Relaxed point defects in AgF3 (C2/c)

Each is one defect in a periodic cell, named by the atoms that it adds and removes. Nearby atoms may have rearranged, and its site needn't be the most stable one. Unless it was free, the lattice is the bulk crystal's, which may come from another functional.

Ag in place of one F atom (Ag17F47, charge +3, atomic moments summing to 1 μB), loosely relaxed in r2SCAN:
64
Lattice="8.8093 5.0985 -0.0272 8.8093 -5.0985 -0.0272 1.4358 5.0985 -10.1728" pbc="T T T"
F 13.11 3.21 -9.057
F 5.875 6.032 -9.065
F 15.934 6.217 -9.147
F 10.794 8.543 -9.102
F 10.526 3.875 -8.978
F 7.436 3.841 -8.943
F 8.959 6.177 -8.923
Ag 8.977 2.459 -8.817
F 4.834 3.211 -8.759
F 16.037 3.344 -8.832
F 12.046 6.066 -8.807
F 10.692 1.187 -8.69
Ag 16.612 4.821 -7.741
Ag 7.65 5.306 -7.637
Ag 12.194 7.546 -7.617
Ag 12.042 2.465 -7.539
F 8.337 1.341 -6.777
F 9.251 -1.162 -6.528
F 9.341 3.832 -6.5
F 13.807 1.368 -6.395
F 12.747 3.847 -6.364
F 3.584 3.954 -6.439
F 7.96 6.667 -6.364
F 10.78 6.74 -6.42
F 4.915 1.387 -6.273
F 6.522 4.26 -6.333
F 10.984 1.643 -6.055
F 15.312 4.238 -6.034
Ag 9.495 2.538 -5.067
Ag 0.742 2.557 -5.096
Ag 5.154 5.065 -5.092
Ag 5.126 -0.029 -4.964
F 11.226 3.694 -4.001
F 11.142 -1.424 -3.888
F 12.683 0.866 -3.862
F 15.6 1.153 -3.917
F 8.132 3.483 -3.943
F 8.37 -1.658 -3.757
F 6.709 1.146 -3.786
F 5.307 3.632 -3.836
F 9.902 6.255 -3.841
F 3.87 0.909 -3.711
F 9.679 1.196 -3.728
F 14.171 3.681 -3.682
Ag 11.356 -0.015 -2.622
Ag 15.818 2.53 -2.619
Ag 6.919 2.604 -2.574
Ag 11.327 5.027 -2.646
F 9.904 4.054 -1.746
F 14.339 1.659 -1.595
F 9.942 -0.775 -1.401
F 3.763 -1.25 -1.262
F 12.853 -1.18 -1.272
F 11.544 1.373 -1.339
F 5.667 1.656 -1.301
F 8.5 1.651 -1.303
F 7.148 4.042 -1.306
F 7.185 -1.232 -1.217
F 2.58 1.267 -1.229
F 8.266 -3.731 -1.082
Ag 8.82 0.242 -0.075
Ag 4.271 2.428 -0.068
Ag 13.244 2.428 -0.125
Ag 8.852 4.901 -0.093
